Relaxed structures: I-42m Cu2ZnGeSe4(001) on F-43m BN(100)

2 cells of Cu2ZnGeSe4(001) on 10 of BN(100), with [110] along [02-1]; the film is strained by +2.6% and +2.6% in the plane and −3.4% along its normal. The learned potential PET-MAD placed the film on the substrate, for up to three pairs of terminations. DFT then relaxed up to 6 Å on each side of the interface, with the rest of the substrate held and the rest of the film rigid, and the same atoms of each slab alone.

The strained slab of I-42m Cu2ZnGeSe4(001) alone (16 Cu, 8 Ge, 32 Se and 8 Zn atoms), relaxed in r2SCAN+rVV10:
64
Lattice="-2.5531 7.6592 0 -7.6592 -2.5531 0 0 0 33.6" pbc="T T F"
Cu -5.543 0.135 7.119
Cu -2.99 5.241 7.119
Se -1.061 -0.284 7.279
Se -6.167 2.269 7.279
Se -2.362 3.107 7.279
Se -7.468 5.661 7.279
Zn -8.093 1.411 8.679
Ge -4.264 2.687 8.727
Ge -9.37 5.24 8.727
Zn -5.54 6.517 8.679
Se -7.431 -0.541 10.142
Se -3.646 0.809 10.142
Se -8.752 3.362 10.142
Se -4.878 4.565 10.142
Cu -5.537 0.133 11.43
Cu -1.708 1.41 11.415
Cu -6.814 3.963 11.415
Cu -2.984 5.239 11.43
Se -6.223 2.033 12.713
Se -2.304 3.337 12.714
Se -7.41 5.89 12.714
Se -3.67 7.139 12.713
Ge -8.091 1.406 14.116
Zn -4.262 2.681 14.117
Zn -9.368 5.234 14.117
Ge -5.538 6.512 14.116
Se -7.468 -0.465 15.518
Se -3.611 0.722 15.52
Se -8.717 3.275 15.52
Se -4.915 4.642 15.518
Cu -5.54 0.132 16.806
Cu -1.71 1.408 16.806
Cu -6.816 3.961 16.806
Cu -2.987 5.239 16.806
Se -6.133 2.061 18.093
Se -2.393 3.31 18.091
Se -7.499 5.863 18.091
Se -3.58 7.167 18.093
Zn -8.091 1.404 19.496
Ge -4.262 2.683 19.495
Ge -9.368 5.236 19.495
Zn -5.538 6.51 19.496
Se -7.44 -0.555 20.899
Se -3.639 0.812 20.898
Se -8.745 3.365 20.898
Se -4.887 4.552 20.899
Cu -5.54 0.131 22.185
Cu -1.711 1.409 22.185
Cu -6.817 3.962 22.185
Cu -2.986 5.237 22.185
Se -6.221 2.042 23.468
Se -2.304 3.329 23.471
Se -7.41 5.883 23.471
Se -3.668 7.149 23.468
Ge -8.088 1.407 24.878
Zn -4.261 2.682 24.934
Zn -9.367 5.236 24.934
Ge -5.535 6.513 24.878
Se -7.29 -0.365 26.314
Se -3.791 0.623 26.312
Se -8.897 3.176 26.312
Se -4.737 4.741 26.314
Cu -1.712 1.407 26.458
Cu -6.818 3.961 26.458
